Relaxed structures from a DFT study of these cases:
- MoO2Cl2 adsorbed on a full inhibitor layer of (diethylamino)trimethylsilane (bound by SiMe3(NEt2) + H* → SiC3H9* + C4H11N; 2.8 per nm²) on amorphous SiO2 with 4.1 OH per nm²
- the reaction O-H* + MoO2Cl2 → O-MoO2Cl* + HCl at a full inhibitor layer of (diethylamino)trimethylsilane (bound by SiMe3(NEt2) + H* → SiC3H9* + C4H11N; 2.8 per nm²) on amorphous SiO2 with 4.1 OH per nm²
- the reaction O-[C3H9Si]* + MoO2Cl2 → O-MoOCl2(O[C3H9Si])* at a full inhibitor layer of (diethylamino)trimethylsilane (bound by SiMe3(NEt2) + H* → SiC3H9* + C4H11N; 2.8 per nm²) on amorphous SiO2 with 4.1 OH per nm²
- MoO2Cl2 adsorbed on a full inhibitor layer of (diethylamino)trimethylsilane (bound by SiMe3(NEt2) + H* → SiC3H9* + C4H11N; 2.8 per nm²), less one molecule per cell, on amorphous SiO2 with 4.1 OH per nm²
- the reaction O-H* + MoO2Cl2 → O-MoO2Cl* + HCl at a full inhibitor layer of (diethylamino)trimethylsilane (bound by SiMe3(NEt2) + H* → SiC3H9* + C4H11N; 2.8 per nm²), less one molecule per cell, on amorphous SiO2 with 4.1 OH per nm²
- the reaction O-[C3H9Si]* + MoO2Cl2 → O-MoO2Cl* + [C3H9Si]Cl at a full inhibitor layer of (diethylamino)trimethylsilane (bound by SiMe3(NEt2) + H* → SiC3H9* + C4H11N; 2.8 per nm²), less one molecule per cell, on amorphous SiO2 with 4.1 OH per nm²

They can include metastable forms and reference structures, such as a clean host or a free molecule. Learned potentials proposed many of the starting structures, and made any amorphous part.

A slab (C12Cl2H44MoO62Si33), relaxed in r2SCAN+rVV10 with the first 34 atoms held:
154
Lattice="12.0481 0 0 -0.1842 12.0409 0 0 0 30" pbc="T T F"
H 6.495 8.504 6
H 1.397 2.37 6.221
H 5.891 4.253 6.189
H 11.44 11.547 6.235
O 0.269 11.591 6.618
O 0.771 2.226 6.933
O 8.161 3.645 7.092
H 10.633 4.226 7.212
Si 6.606 3.958 7.436
Si 6.571 8.685 7.449
Si 0.771 0.764 7.654
O 7.192 10.182 7.744
H 2.94 4.14 7.884
Si 9.444 3.98 8.027
O 5.941 2.668 8.148
O 7.549 7.546 8.092
O 5.076 8.57 8.086
O 2.237 0.405 8.21
O 6.488 5.182 8.481
O 9.145 0.083 8.704
O 11.695 0.874 8.784
O 9.067 5.368 8.81
O 3.884 10.753 8.875
O 9.703 2.679 8.951
Si 7.654 6.183 8.968
Si 7.948 10.878 9.001
Si 3.326 0.06 9.346
Si 10.2 1.178 9.301
Si 4.285 9.267 9.312
O 8.806 9.659 9.647
O 2.968 8.441 9.835
O 6.863 11.426 10.101
O 5.329 9.28 10.562
O 2.308 11.819 10.685
Si 3.007 4.3 9.328
O 3.027 5.896 9.453
O 4.472 1.161 9.662
Si 5.355 2.517 9.657
O 4.369 3.74 9.99
O 1.788 3.61 10.147
O 7.298 6.458 10.514
Si 2.855 7.018 10.571
O 6.542 2.643 10.76
O 10.334 1.1 10.91
Si 9.208 9.494 11.216
O 1.411 6.767 11.269
O 10.676 10.055 11.519
O 11.743 3.255 11.579
O 4.142 7.03 11.576
Si 1.311 3.317 11.671
O 9.021 7.973 11.702
Si 7.105 11.482 11.719
O 9.042 3.182 11.763
Si 10.449 2.362 11.937
Si 7.69 7.081 11.94
Si 4.982 8.394 11.912
Si 7.596 2.468 11.974
Si 1.999 0.295 12.126
O 7.892 0.883 12.077
O 8.187 10.37 12.098
O 1.992 1.928 12.202
O 0.307 11.858 12.385
O 6.421 7.957 12.524
O 1.733 4.57 12.642
Si 1.185 6.109 12.745
Si 11.382 10.662 12.844
O 5.895 11.231 12.771
O 4.012 9.245 12.876
O 8.017 5.956 13.035
O 2.749 11.607 13.233
O 10.676 1.864 13.449
O 7.051 2.881 13.444
O 11.733 6.081 13.36
O 0.204 9.409 13.39
O 1.939 7.207 13.691
Si 3.358 10.276 13.937
O 10.331 11.328 13.909
Si 1.136 8.482 14.347
Si 5.903 11.339 14.414
Si 10.182 0.777 14.54
Si 8.351 6.152 14.621
H 1.584 1.232 14.723
H 4.136 3.332 14.724
H 6.654 7.587 14.744
O 6.054 0.861 14.803
O 8.628 1.155 14.843
Si 7.226 1.965 14.787
H 4.989 4.881 14.755
O 9.73 7.001 14.758
Si 11.263 6.516 14.877
O 2.288 9.486 14.856
O 4.502 10.748 14.955
O 7.09 10.533 15.129
O 7.119 6.96 15.308
C 4.466 4.147 15.374
O 8.657 4.785 15.386
O 0.109 7.798 15.39
H 7.969 4.181 15.717
C 1.61 1.553 15.765
H 1.427 2.631 15.765
H 3.571 4.631 15.775
O 11.497 5.313 15.906
O 10.928 0.92 15.952
H -0.014 10.325 16.016
H 2.621 1.373 16.134
O 6.965 2.912 16.076
H 9.315 8.75 16.241
H 9.85 10.414 16.447
Si 0.313 0.657 16.748
Si 5.549 3.54 16.758
C 9.17 9.653 16.832
Si 7.442 10.286 16.752
H 1.487 10.64 16.877
C 0.421 10.863 16.857
H 5.182 9.392 17.121
H 4.542 1.31 17.171
H 6.364 8.08 17.194
H 6.637 5.692 17.336
H 8.263 0.579 17.376
H 10.275 2.965 17.361
O 2.742 8.13 17.536
C 6.179 9.116 17.474
H 6.532 0.307 17.619
Si 11.407 5.181 17.562
H 1.538 3.966 17.665
C 7.334 11.89 17.697
C 4.709 2.214 17.758
H 1.73 5.708 17.846
H -0.037 10.457 17.763
H 9.177 4.245 17.862
C 6.093 4.917 17.878
H 9.461 9.443 17.864
C 10.184 3.847 17.996
H 9.779 6.988 17.983
H 11.425 7.635 18
H 3.736 2.575 18.104
C 1.108 4.855 18.131
H 5.217 5.388 18.332
C 10.807 6.784 18.294
C 0.215 1.262 18.504
H 5.297 1.947 18.639
H 0.234 2.342 18.618
H 6.198 9.191 18.564
H 6.726 4.542 18.687
H 7.51 11.679 18.756
H 1.074 0.85 19.043
H 11.361 0.882 18.99
H 10.287 3.533 19.038
Cl 3.462 10.943 19.043
Mo 2.84 8.773 19.081
H 1.173 4.734 19.215
H 10.816 6.727 19.386
O 1.298 8.68 19.732
Cl 4.2 7.504 20.348

A slab (C12Cl2H44MoO62Si33), relaxed in r2SCAN+rVV10 with the first 34 atoms held:
154
Lattice="12.0481 0 0 -0.1842 12.0409 0 0 0 30" pbc="T T F"
H 6.495 8.504 6
H 1.397 2.37 6.221
H 5.891 4.253 6.189
H 11.44 11.547 6.235
O 0.269 11.591 6.618
O 0.771 2.226 6.933
O 8.161 3.645 7.092
H 10.633 4.226 7.212
Si 6.606 3.958 7.436
Si 6.571 8.685 7.449
Si 0.771 0.764 7.654
O 7.192 10.182 7.744
H 2.94 4.14 7.884
Si 9.444 3.98 8.027
O 5.941 2.668 8.148
O 7.549 7.546 8.092
O 5.076 8.57 8.086
O 2.237 0.405 8.21
O 6.488 5.182 8.481
O 9.145 0.083 8.704
O 11.695 0.874 8.784
O 9.067 5.368 8.81
O 3.884 10.753 8.875
O 9.703 2.679 8.951
Si 7.654 6.183 8.968
Si 7.948 10.878 9.001
Si 3.326 0.06 9.346
Si 10.2 1.178 9.301
Si 4.285 9.267 9.312
O 8.806 9.659 9.647
O 2.968 8.441 9.835
O 6.863 11.426 10.101
O 5.329 9.28 10.562
O 2.308 11.819 10.685
Si 3.007 4.298 9.328
O 3.021 5.895 9.454
O 4.471 1.162 9.663
Si 5.356 2.518 9.657
O 4.371 3.742 9.99
O 1.792 3.603 10.147
O 7.301 6.46 10.515
Si 2.854 7.018 10.572
O 6.545 2.645 10.758
O 10.337 1.102 10.91
Si 9.214 9.493 11.213
O 1.412 6.767 11.276
O 10.684 10.057 11.5
O 11.746 3.26 11.581
O 4.145 7.027 11.573
Si 1.315 3.315 11.673
O 9.025 7.974 11.704
Si 7.109 11.479 11.719
O 9.044 3.18 11.772
Si 10.453 2.363 11.939
Si 7.691 7.083 11.941
Si 4.983 8.392 11.909
Si 7.595 2.467 11.974
Si 2.01 0.295 12.132
O 7.891 0.883 12.072
O 8.198 10.372 12.096
O 1.993 1.927 12.209
O 0.325 11.844 12.398
O 6.423 7.962 12.523
O 1.745 4.568 12.64
Si 1.194 6.104 12.751
Si 11.383 10.654 12.832
O 5.909 11.218 12.78
O 4.006 9.241 12.867
O 8.012 5.961 13.039
O 2.778 11.622 13.236
O 10.691 1.859 13.447
O 7.037 2.875 13.441
O 11.748 6.066 13.378
O 0.184 9.388 13.381
O 1.948 7.208 13.692
Si 3.37 10.278 13.933
O 10.322 11.32 13.885
Si 1.131 8.481 14.337
Si 5.923 11.327 14.424
Si 10.183 0.766 14.525
Si 8.349 6.152 14.626
O 6.056 0.849 14.809
O 8.631 1.156 14.82
Si 7.224 1.96 14.784
H 4.139 3.198 14.799
O 9.739 6.983 14.759
H 6.678 7.615 14.756
O 2.274 9.503 14.836
H 4.851 4.816 14.875
Si 11.271 6.504 14.894
H 1.858 1.083 14.959
O 4.526 10.713 14.956
O 7.128 10.55 15.14
O 7.128 6.976 15.319
O 8.64 4.778 15.379
O 0.12 7.791 15.394
C 4.4 4.018 15.473
H 1.256 2.595 15.636
H 7.949 4.181 15.719
O 10.921 0.88 15.94
C 1.595 1.587 15.892
H 3.468 4.404 15.895
O 11.501 5.308 15.93
H 0.081 10.337 16.008
O 6.968 2.9 16.077
H 9.96 10.218 16.219
H 9.269 8.605 16.294
H 2.512 1.671 16.477
Si 7.577 10.344 16.745
Si 0.274 0.643 16.799
Si 5.555 3.466 16.82
C 9.255 9.588 16.76
Cl 3.388 7.412 16.947
C 0.456 10.862 16.884
H 1.529 10.684 16.951
H 6.323 8.243 17.183
H 8.622 0.57 17.345
H 4.626 1.199 17.275
H 6.492 5.703 17.343
H 10.132 2.988 17.351
H 5.313 9.692 17.374
H 6.87 0.484 17.557
Si 11.395 5.129 17.585
C 6.299 9.262 17.566
H 1.397 3.714 17.682
C 7.616 11.966 17.659
H 9.103 4.333 17.833
H 9.614 9.488 17.788
H -0.023 10.412 17.757
C 4.816 2.105 17.856
C 6.086 4.866 17.915
H 1.756 5.426 17.895
C 10.08 3.875 17.985
H 11.569 7.571 18.05
H 9.889 7.018 18.091
C 1.051 4.633 18.156
H 3.864 2.447 18.273
C 10.915 6.753 18.357
H 5.229 5.239 18.484
C 0.048 1.195 18.559
H 6.837 4.538 18.638
H 6.47 9.236 18.645
H 5.466 1.848 18.695
H -0.032 2.268 18.703
H 7.747 11.751 18.724
H 11.205 0.726 18.987
H 10.145 3.556 19.028
Mo 3.299 8.265 19.03
H 0.91 0.84 19.132
H 1.089 4.497 19.24
Cl 3.318 10.517 19.231
H 10.966 6.677 19.447
O 1.864 7.725 19.706
O 4.524 7.594 19.956

A slab (C12Cl2H44MoO62Si33), relaxed in r2SCAN+rVV10 with the first 34 atoms held:
154
Lattice="12.0481 0 0 -0.1842 12.0409 0 0 0 30" pbc="T T F"
H 6.495 8.504 6
H 1.397 2.37 6.221
H 5.891 4.253 6.189
H 11.44 11.547 6.235
O 0.269 11.591 6.618
O 0.771 2.226 6.933
O 8.161 3.645 7.092
H 10.633 4.226 7.212
Si 6.606 3.958 7.436
Si 6.571 8.685 7.449
Si 0.771 0.764 7.654
O 7.192 10.182 7.744
H 2.94 4.14 7.884
Si 9.444 3.98 8.027
O 5.941 2.668 8.148
O 7.549 7.546 8.092
O 5.076 8.57 8.086
O 2.237 0.405 8.21
O 6.488 5.182 8.481
O 9.145 0.083 8.704
O 11.695 0.874 8.784
O 9.067 5.368 8.81
O 3.884 10.753 8.875
O 9.703 2.679 8.951
Si 7.654 6.183 8.968
Si 7.948 10.878 9.001
Si 3.326 0.06 9.346
Si 10.2 1.178 9.301
Si 4.285 9.267 9.312
O 8.806 9.659 9.647
O 2.968 8.441 9.835
O 6.863 11.426 10.101
O 5.329 9.28 10.562
O 2.308 11.819 10.685
Si 3.006 4.299 9.329
O 3.018 5.895 9.457
O 4.471 1.162 9.663
Si 5.356 2.518 9.657
O 4.371 3.742 9.989
O 1.791 3.602 10.148
O 7.303 6.461 10.515
Si 2.852 7.019 10.574
O 6.546 2.648 10.756
O 10.337 1.101 10.91
Si 9.215 9.493 11.211
O 1.411 6.776 11.284
O 10.687 10.054 11.493
O 11.747 3.259 11.582
O 4.143 7.028 11.575
Si 1.315 3.316 11.674
O 9.025 7.975 11.707
Si 7.11 11.478 11.718
O 9.045 3.178 11.776
Si 10.454 2.361 11.939
Si 7.692 7.084 11.942
Si 4.983 8.392 11.91
Si 7.594 2.467 11.973
Si 2.011 0.296 12.131
O 7.89 0.882 12.07
O 8.202 10.375 12.094
O 1.995 1.928 12.211
O 0.325 11.845 12.392
O 6.424 7.962 12.525
O 1.743 4.569 12.644
Si 1.193 6.106 12.756
Si 11.388 10.651 12.823
O 5.909 11.213 12.776
O 4.005 9.239 12.872
O 8.011 5.96 13.039
O 2.778 11.619 13.234
O 10.697 1.852 13.446
O 7.04 2.876 13.442
O 11.746 6.072 13.383
O 0.195 9.388 13.367
O 1.948 7.207 13.703
Si 3.369 10.277 13.936
O 10.327 11.31 13.882
Si 1.132 8.485 14.338
Si 5.923 11.326 14.419
Si 10.186 0.756 14.52
Si 8.349 6.129 14.627
O 6.057 0.848 14.804
O 8.633 1.145 14.805
Si 7.23 1.954 14.778
H 4.149 3.128 14.808
O 9.733 6.97 14.768
H 6.651 7.558 14.778
O 2.271 9.509 14.846
H 4.831 4.758 14.891
Si 11.27 6.511 14.899
H 1.899 0.931 15.002
O 4.529 10.711 14.957
O 7.132 10.551 15.132
O 7.12 6.93 15.337
O 8.654 4.745 15.358
O 0.111 7.806 15.391
C 4.394 3.951 15.486
H 1.291 2.482 15.575
H 7.964 4.162 15.722
O 10.919 0.87 15.938
C 1.614 1.488 15.897
H 3.454 4.318 15.907
O 11.523 5.323 15.94
H 9.899 9.88 16.03
H 0.024 10.286 16.048
O 6.982 2.883 16.082
H 2.518 1.602 16.497
H 9.073 8.408 16.509
Si 7.586 10.345 16.734
Si 0.257 0.603 16.81
Si 5.559 3.411 16.83
C 9.201 9.459 16.754
Cl 3.449 7.391 16.915
C 0.387 10.815 16.927
H 1.454 10.61 17.025
H 6.208 8.339 17.162
H 8.794 0.506 17.331
H 4.654 1.127 17.267
H 10.11 3.053 17.407
H 6.449 5.662 17.378
H 7.04 0.559 17.511
H 5.296 9.842 17.452
H 1.414 3.635 17.585
Si 11.472 5.137 17.594
C 6.261 9.346 17.578
C 7.735 11.969 17.632
H 9.656 9.528 17.744
H -0.126 10.386 17.791
C 4.848 2.028 17.854
H 9.148 4.453 17.866
C 6.068 4.806 17.939
H 1.85 5.321 17.857
C 10.104 3.953 18.024
C 1.118 4.549 18.101
H 11.785 7.56 18.062
H 10.086 7.097 18.194
H 3.9 2.36 18.29
C 11.108 6.775 18.403
H 5.212 5.148 18.527
C 0.024 1.193 18.556
H 6.836 4.48 18.645
H 6.482 9.267 18.646
H 5.51 1.763 18.682
H 11.982 2.268 18.671
H 7.83 11.749 18.7
H 11.184 0.729 18.994
Mo 3.394 8.153 19.034
H 0.886 0.862 19.144
H 10.157 3.652 19.074
H 1.174 4.368 19.177
Cl 3.231 10.388 19.321
H 11.216 6.69 19.487
O 2.038 7.468 19.74
O 4.704 7.556 19.893

A slab (C12H44O60Si33), relaxed in r2SCAN+rVV10 with the first 34 atoms held:
149
Lattice="12.0481 0 0 -0.1842 12.0409 0 0 0 27.5" pbc="T T F"
H 6.495 8.504 6
H 1.397 2.37 6.221
H 5.891 4.253 6.189
H 11.44 11.547 6.235
O 0.269 11.591 6.618
O 0.771 2.226 6.933
O 8.161 3.645 7.092
H 10.633 4.226 7.212
Si 6.606 3.958 7.436
Si 6.571 8.685 7.449
Si 0.771 0.764 7.654
O 7.192 10.182 7.743
H 2.94 4.14 7.884
Si 9.444 3.98 8.027
O 5.941 2.668 8.148
O 7.549 7.546 8.092
O 5.076 8.57 8.086
O 2.237 0.405 8.21
O 6.488 5.182 8.481
O 9.145 0.083 8.704
O 11.695 0.874 8.784
O 9.067 5.368 8.81
O 3.884 10.753 8.875
O 9.703 2.679 8.951
Si 7.654 6.183 8.968
Si 7.948 10.878 9
Si 3.326 0.06 9.347
Si 10.2 1.178 9.301
Si 4.285 9.267 9.312
O 8.806 9.659 9.647
O 2.968 8.441 9.835
O 6.863 11.426 10.101
O 5.329 9.28 10.562
O 2.308 11.819 10.685
Si 3.007 4.299 9.329
O 3.023 5.895 9.455
O 4.472 1.161 9.663
Si 5.357 2.518 9.658
O 4.371 3.741 9.99
O 1.793 3.607 10.153
O 7.299 6.458 10.515
Si 2.855 7.019 10.572
O 6.546 2.646 10.76
O 10.334 1.097 10.909
Si 9.212 9.491 11.213
O 1.413 6.772 11.276
O 10.683 10.048 11.503
O 11.747 3.25 11.584
O 4.144 7.03 11.575
Si 1.315 3.315 11.678
O 9.021 7.971 11.705
Si 7.109 11.479 11.718
O 9.049 3.176 11.771
Si 10.454 2.354 11.941
Si 7.689 7.08 11.941
Si 4.981 8.394 11.912
Si 7.599 2.466 11.974
Si 2.001 0.298 12.127
O 7.891 0.882 12.073
O 8.198 10.372 12.097
O 2 1.93 12.213
O 0.306 11.866 12.374
O 6.422 7.961 12.524
O 1.73 4.572 12.647
Si 1.185 6.112 12.749
Si 11.392 10.658 12.822
O 5.905 11.218 12.774
O 4.004 9.238 12.878
O 8.008 5.955 13.039
O 2.748 11.6 13.232
O 10.689 1.846 13.448
O 7.054 2.875 13.447
O 11.73 6.093 13.359
O 0.234 9.413 13.352
O 1.942 7.205 13.701
Si 3.359 10.273 13.942
O 10.34 11.303 13.898
Si 1.139 8.491 14.334
Si 5.914 11.327 14.417
Si 10.19 0.751 14.529
Si 8.339 6.152 14.627
H 6.657 7.598 14.734
O 6.066 0.849 14.805
O 8.637 1.133 14.819
Si 7.241 1.95 14.783
H 4.158 3.1 14.777
H 4.876 4.716 14.783
O 9.721 6.998 14.757
Si 11.257 6.536 14.875
O 2.284 9.492 14.872
H 1.905 0.792 15.017
O 4.51 10.741 14.951
O 7.1 10.524 15.14
O 7.1 6.962 15.306
C 4.418 3.949 15.414
O 8.648 4.791 15.399
O 0.094 7.83 15.372
H 1.388 2.37 15.599
H 7.969 4.177 15.731
H 3.486 4.359 15.812
O 10.926 0.884 15.944
C 1.653 1.357 15.915
O 11.532 5.352 15.915
O 6.996 2.889 16.081
H -0.056 10.24 16.084
H 9.715 9.587 16.177
H 2.559 1.414 16.52
Si 0.244 0.56 16.828
Si 5.565 3.45 16.79
H 8.781 8.219 16.77
Si 7.413 10.266 16.772
C 8.97 9.281 16.914
H 5.733 8.453 16.977
C 0.251 10.76 16.99
H 1.285 10.481 17.203
H 4.679 1.18 17.285
H 6.47 5.712 17.272
H 8.756 0.353 17.357
H 1.543 3.681 17.435
H 7.008 0.541 17.506
H 10.196 3.138 17.47
C 5.963 9.369 17.524
H 5.065 9.99 17.541
Si 11.6 5.191 17.567
H 1.989 5.371 17.684
C 7.652 11.89 17.657
H 11.672 10.38 17.799
C 4.85 2.099 17.851
H 9.279 4.562 17.945
C 6.055 4.888 17.856
H 9.4 9.425 17.908
C 1.274 4.593 17.968
C 10.23 4.043 18.08
H 0.067 7.565 18.097
H 10.38 7.266 18.164
H 3.892 2.428 18.263
H 5.178 5.268 18.388
C 11.357 6.84 18.397
C 0.044 1.221 18.555
H 0.096 2.303 18.633
H 6.79 4.584 18.605
H 6.199 9.087 18.554
H 5.508 1.867 18.691
H 7.714 11.688 18.731
H 11.139 0.895 18.979
H 1.395 4.409 19.039
H 10.313 3.751 19.129
H 0.841 0.8 19.175
H 11.412 6.718 19.483

A slab (C12H44O60Si33), relaxed in r2SCAN+rVV10 with the first 34 atoms held:
149
Lattice="12.0481 0 0 -0.1842 12.0409 0 0 0 27.5" pbc="T T F"
H 6.495 8.504 6
H 1.397 2.37 6.221
H 5.891 4.253 6.189
H 11.44 11.547 6.235
O 0.269 11.591 6.618
O 0.771 2.226 6.933
O 8.161 3.645 7.092
H 10.633 4.226 7.212
Si 6.606 3.958 7.436
Si 6.571 8.685 7.449
Si 0.771 0.764 7.654
O 7.192 10.182 7.743
H 2.94 4.14 7.884
Si 9.444 3.98 8.027
O 5.941 2.668 8.148
O 7.549 7.546 8.092
O 5.076 8.57 8.086
O 2.237 0.405 8.21
O 6.488 5.182 8.481
O 9.145 0.083 8.704
O 11.695 0.874 8.784
O 9.067 5.368 8.81
O 3.884 10.753 8.875
O 9.703 2.679 8.951
Si 7.654 6.183 8.968
Si 7.948 10.878 9
Si 3.326 0.06 9.347
Si 10.2 1.178 9.301
Si 4.285 9.267 9.312
O 8.806 9.659 9.647
O 2.968 8.441 9.835
O 6.863 11.426 10.101
O 5.329 9.28 10.562
O 2.308 11.819 10.685
Si 3.009 4.297 9.328
O 3.027 5.894 9.452
O 4.472 1.161 9.663
Si 5.358 2.516 9.658
O 4.372 3.74 9.991
O 1.794 3.603 10.15
O 7.296 6.456 10.515
Si 2.857 7.017 10.568
O 6.546 2.642 10.761
O 10.333 1.096 10.91
Si 9.208 9.49 11.216
O 1.412 6.767 11.266
O 10.679 10.045 11.515
O 11.748 3.249 11.581
O 4.143 7.029 11.574
Si 1.315 3.311 11.674
O 9.018 7.97 11.703
Si 7.106 11.481 11.718
O 9.048 3.178 11.764
Si 10.453 2.356 11.939
Si 7.685 7.079 11.94
Si 4.98 8.394 11.911
Si 7.6 2.467 11.974
Si 1.997 0.292 12.128
O 7.893 0.882 12.078
O 8.191 10.37 12.097
O 1.996 1.925 12.211
O 0.303 11.859 12.377
O 6.421 7.963 12.522
O 1.732 4.57 12.642
Si 1.184 6.108 12.739
Si 11.385 10.658 12.835
O 5.896 11.228 12.769
O 4.008 9.239 12.879
O 8.002 5.957 13.042
O 2.741 11.593 13.234
O 11.729 6.088 13.346
O 10.683 1.855 13.449
O 7.06 2.885 13.445
O 0.219 9.413 13.381
O 1.94 7.203 13.687
Si 3.358 10.268 13.944
O 10.331 11.315 13.902
Si 1.138 8.48 14.34
Si 5.906 11.342 14.412
Si 10.187 0.764 14.537
Si 8.334 6.173 14.627
H 4.875 4.735 14.747
O 9.725 7.006 14.743
H 6.681 7.654 14.731
O 6.058 0.865 14.796
O 8.636 1.152 14.839
Si 7.236 1.964 14.785
H 4.118 3.138 14.777
H 1.929 0.911 14.944
Si 11.254 6.521 14.863
O 2.291 9.475 14.871
O 4.506 10.749 14.952
O 7.097 10.548 15.131
O 7.114 7.011 15.303
C 4.406 3.992 15.397
O 8.627 4.818 15.415
O 0.108 7.797 15.381
H 1.302 2.456 15.508
H 7.943 4.199 15.728
C 1.643 1.471 15.836
H 3.487 4.432 15.794
O 10.938 0.89 15.946
O 11.488 5.315 15.887
H 0.041 10.284 16.048
O 6.974 2.907 16.077
H 9.819 10.075 16.284
H 2.548 1.602 16.43
H 9.082 8.487 16.424
Si 0.296 0.61 16.784
Si 5.547 3.49 16.776
C 9.088 9.489 16.845
Si 7.437 10.305 16.76
H 5.865 8.386 16.947
C 0.361 10.816 16.941
H 1.407 10.566 17.128
H 6.458 5.752 17.244
H 4.596 1.245 17.288
H 8.605 0.47 17.39
H 10.248 2.975 17.361
H 6.845 0.515 17.512
H 1.555 3.861 17.482
Si 11.466 5.146 17.541
C 6.063 9.297 17.513
H 5.136 9.872 17.57
C 7.539 11.931 17.668
C 4.802 2.16 17.846
C 6.052 4.928 17.834
H 1.812 5.584 17.763
H 11.813 10.428 17.77
H 9.208 4.304 17.857
H 9.431 9.43 17.881
C 10.197 3.864 17.991
C 1.175 4.732 18.018
H 11.619 7.584 18.043
H 9.948 7.015 18.105
H 3.858 2.521 18.264
C 10.98 6.753 18.348
H 5.184 5.309 18.38
C 0.153 1.25 18.525
H 6.336 9 18.53
H 0.201 2.331 18.62
H 6.799 4.626 18.573
H 5.458 1.911 18.682
H 7.6 11.721 18.741
H 11.272 0.908 18.987
H 10.292 3.553 19.034
H 0.982 0.825 19.101
H 1.283 4.545 19.09
H 11.044 6.654 19.436

A slab (C12H44O60Si33), relaxed in r2SCAN+rVV10 with the first 34 atoms held:
149
Lattice="12.0481 0 0 -0.1842 12.0409 0 0 0 27.5" pbc="T T F"
H 6.495 8.504 6
H 1.397 2.37 6.221
H 5.891 4.253 6.189
H 11.44 11.547 6.235
O 0.269 11.591 6.618
O 0.771 2.226 6.933
O 8.161 3.645 7.092
H 10.633 4.226 7.212
Si 6.606 3.958 7.436
Si 6.571 8.685 7.449
Si 0.771 0.764 7.654
O 7.192 10.182 7.743
H 2.94 4.14 7.884
Si 9.444 3.98 8.027
O 5.941 2.668 8.148
O 7.549 7.546 8.092
O 5.076 8.57 8.086
O 2.237 0.405 8.21
O 6.488 5.182 8.481
O 9.145 0.083 8.704
O 11.695 0.874 8.784
O 9.067 5.368 8.81
O 3.884 10.753 8.875
O 9.703 2.679 8.951
Si 7.654 6.183 8.968
Si 7.948 10.878 9
Si 3.326 0.06 9.347
Si 10.2 1.178 9.301
Si 4.285 9.267 9.312
O 8.806 9.659 9.647
O 2.968 8.441 9.835
O 6.863 11.426 10.101
O 5.329 9.28 10.562
O 2.308 11.819 10.685
Si 3.013 4.297 9.327
O 3.037 5.893 9.453
O 4.47 1.16 9.661
Si 5.357 2.513 9.656
O 4.373 3.738 9.992
O 1.795 3.605 10.147
O 7.304 6.471 10.511
Si 2.868 7.019 10.566
O 6.542 2.627 10.758
O 10.343 1.098 10.906
Si 9.196 9.481 11.219
O 1.42 6.775 11.262
O 10.667 10.042 11.516
O 11.741 3.274 11.573
O 4.141 7.036 11.583
O 9.041 3.172 11.733
Si 1.31 3.317 11.668
O 9.021 7.965 11.728
Si 7.106 11.483 11.719
Si 10.451 2.368 11.924
Si 4.991 8.395 11.924
Si 7.599 2.46 11.968
Si 7.684 7.071 11.954
Si 1.984 0.293 12.121
O 7.906 0.878 12.083
O 8.18 10.363 12.098
O 1.975 1.926 12.212
O 0.293 11.852 12.367
O 6.425 7.947 12.522
O 1.743 4.572 12.637
Si 1.203 6.112 12.728
Si 11.372 10.659 12.831
O 5.894 11.247 12.77
O 4.014 9.242 12.895
O 8.013 5.894 12.988
O 2.723 11.592 13.226
O 11.742 6.084 13.326
O 10.712 1.844 13.42
O 7.048 2.886 13.433
O 0.199 9.411 13.387
O 1.935 7.211 13.694
Si 3.353 10.28 13.946
O 10.329 11.313 13.913
Si 1.129 8.489 14.339
Si 5.909 11.36 14.413
Si 10.212 0.776 14.523
O 9.309 4.14 14.489
Si 8.602 5.609 14.463
O 6.125 0.876 14.814
Si 7.282 2.01 14.797
H 4.091 2.801 14.79
O 9.719 6.746 14.825
O 8.676 1.181 14.86
H 4.637 4.479 14.887
Si 11.305 6.471 14.858
O 2.27 9.494 14.88
O 4.486 10.809 14.944
H 10.119 4.055 15.006
O 7.065 10.517 15.14
H 1.85 0.292 15.23
O 0.084 7.786 15.37
C 4.255 3.638 15.473
O 7.422 5.675 15.566
O 11.644 5.239 15.85
O 11.024 0.953 15.898
H 3.286 3.933 15.881
H 7.237 4.782 15.899
O 6.962 2.944 16.089
H 11.439 10.057 16.106
C 1.772 0.677 16.248
H 1.98 1.747 16.197
H 9.368 8.901 16.322
H 8.02 7.795 16.595
H 2.563 0.203 16.832
Si 5.456 3.196 16.822
Si 7.263 10.137 16.757
Si 0.092 0.299 16.936
C 8.463 8.741 16.907
H 5.188 8.802 16.902
H 4.854 0.811 17.141
C 11.69 10.505 17.066
H 10.186 3.029 17.334
H 8.91 11.915 17.298
H 0.544 10.012 17.437
H 7.458 0.468 17.534
H 1.46 3.446 17.483
Si 11.618 5.067 17.515
H 5.861 5.563 17.52
C 5.638 9.597 17.501
H 9.24 4.492 17.626
H 4.907 10.402 17.583
C 7.917 11.637 17.654
C 4.939 1.689 17.782
H 2.005 5.104 17.751
H 10.876 10.268 17.754
C 10.165 3.969 17.89
H 10.487 7.226 17.94
C 1.228 4.377 18.002
C 5.691 4.607 18.016
H 8.75 8.647 17.959
H 0.181 7.39 18.141
H 3.96 1.871 18.235
C 11.381 6.727 18.318
H 5.819 9.196 18.503
C 11.887 1.024 18.632
H 5.64 1.468 18.59
H 4.794 4.706 18.634
H 0.054 2.089 18.693
H 6.532 4.418 18.688
H 7.99 11.422 18.725
H 10.86 0.865 18.969
H 10.11 3.724 18.954
H 1.284 4.188 19.077
H 0.501 0.509 19.336
H 11.262 6.606 19.398
